Relaxed crystal structures

NaZr2S3Cl3 (P31m), relaxed in r2SCAN+rVV10:
{"group": "P31m", "cell": {"a": 6.514, "c": 6.016}, "sites": [["Na", "1a", 0, 0, 0.476], ["Zr", "2b", "1/3", "2/3", 0.5729], ["S", "3c", 0.3427, 0, 0.7697], ["Cl", "3c", 0.6172, 0, 0.2874]]}

NaZr2Se3Br3 (P31m), relaxed in r2SCAN+rVV10:
{"group": "P31m", "cell": {"a": 6.784, "c": 6.361}, "sites": [["Na", "1a", 0, 0, 0.48], ["Zr", "2b", "1/3", "2/3", 0.5529], ["Se", "3c", 0.3456, 0, 0.7583], ["Br", "3c", 0.6247, 0, 0.2649]]}

AgZr2S3Cl3 (P31m), relaxed in r2SCAN+rVV10:
{"group": "P31m", "cell": {"a": 6.52, "c": 6.044}, "sites": [["Ag", "1a", 0, 0, 0.535], ["Zr", "2b", "1/3", "2/3", 0.3296], ["S", "3c", 0.3736, 0, 0.5555], ["Cl", "3c", 0.6319, 0, 0.0647]]}

Zr2HS3Cl3 (Cm), relaxed in r2SCAN+rVV10:
{"group": "Cm", "cell": {"a": 6.433, "b": 11.027, "c": 6.023, "beta": 88.83}, "sites": [["Zr", "4b", 0.5, 0.1764, 0.5], ["S", "4b", 0.3113, 0.3303, 0.7144], ["S", "2a", 0.3395, 0, 0.7379], ["H", "2a", 0.1435, 0, 0.66], ["Cl", "4b", 0.1789, 0.1772, 0.2355], ["Cl", "2a", 0.6198, 0, 0.2383]]}

Zr2HS3Br3 (Cm), relaxed in r2SCAN+rVV10:
{"group": "Cm", "cell": {"a": 6.545, "b": 11.289, "c": 6.184, "beta": 89.28}, "sites": [["Zr", "4b", 0.5, 0.1769, 0.5], ["S", "4b", 0.3092, 0.3254, 0.7067], ["S", "2a", 0.3473, 0, 0.725], ["H", "2a", 0.1537, 0, 0.6508], ["Br", "4b", 0.1687, 0.1697, 0.2213], ["Br", "2a", 0.6399, 0, 0.226]]}

Zr2HS3Cl3 (P1), relaxed in r2SCAN+rVV10:
{"group": "P1", "cell": {"a": 6.546, "b": 6.539, "c": 5.973, "alpha": 91.6, "beta": 89.29, "gamma": 122.79}, "sites": [["Zr", "1a", 0.341, 0.659, 0.5], ["Zr", "1a", 0.6388, 0.3665, 0.4983], ["S", "1a", 0.3314, 0.3602, 0.7358], ["S", "1a", 0.651, 0.664, 0.2653], ["S", "1a", 0.9986, 0.6488, 0.7653], ["H", "1a", 1.0263, 0.8601, 0.7038], ["Cl", "1a", 0.6383, 1.0282, 0.7379], ["Cl", "1a", -0.0182, 0.359, 0.2606], ["Cl", "1a", 0.3444, -0.0067, 0.2622]]}

Zr2HS3Cl3 (Cm), relaxed in r2SCAN:
{"group": "Cm", "cell": {"a": 6.56, "b": 11.05, "c": 6.276, "beta": 88.29}, "sites": [["Zr", "4b", 0.5, 0.1772, 0.5], ["S", "4b", 0.3008, 0.3279, 0.7045], ["S", "2a", 0.5945, 0, 0.2245], ["H", "2a", 0.7949, 0, 0.2662], ["Cl", "4b", 0.1728, 0.178, 0.2461], ["Cl", "2a", 0.3278, 0, 0.7009]]}

Zr2HS3Br3 (P1), relaxed in r2SCAN+rVV10:
{"group": "P1", "cell": {"a": 6.598, "b": 6.659, "c": 6.161, "alpha": 90.62, "beta": 90.13, "gamma": 121.05}, "sites": [["Zr", "1a", 0.343, 0.657, 0.5], ["Zr", "1a", 0.6415, 0.3685, 0.4988], ["S", "1a", 0.3449, 0.369, 0.732], ["S", "1a", 0.6432, 0.6572, 0.2699], ["S", "1a", 0.9993, 0.6442, 0.7493], ["H", "1a", 0.0164, 0.8454, 0.6837], ["Br", "1a", 0.6517, 0.0234, 0.7489], ["Br", "1a", 0.9843, 0.3479, 0.2469], ["Br", "1a", 0.3285, 0.9975, 0.2549]]}

Zr2HS3Br3 (Cm), relaxed in r2SCAN+rVV10:
{"group": "Cm", "cell": {"a": 19.534, "b": 3.743, "c": 6.136, "beta": 90.45}, "sites": [["Zr", "2a", 0, 0, 0.5], ["Zr", "2a", 0.6667, 0, 0.5629], ["S", "2a", 0.1057, 0, 0.7638], ["S", "2a", 0.5577, 0, 0.2976], ["S", "2a", 0.2081, 0, 0.2853], ["H", "2a", 0.2747, 0, 0.3473], ["Br", "2a", 0.4473, 0, 0.7748], ["Br", "2a", 0.8922, 0, 0.2688], ["Br", "2a", 0.7748, 0, 0.781]]}
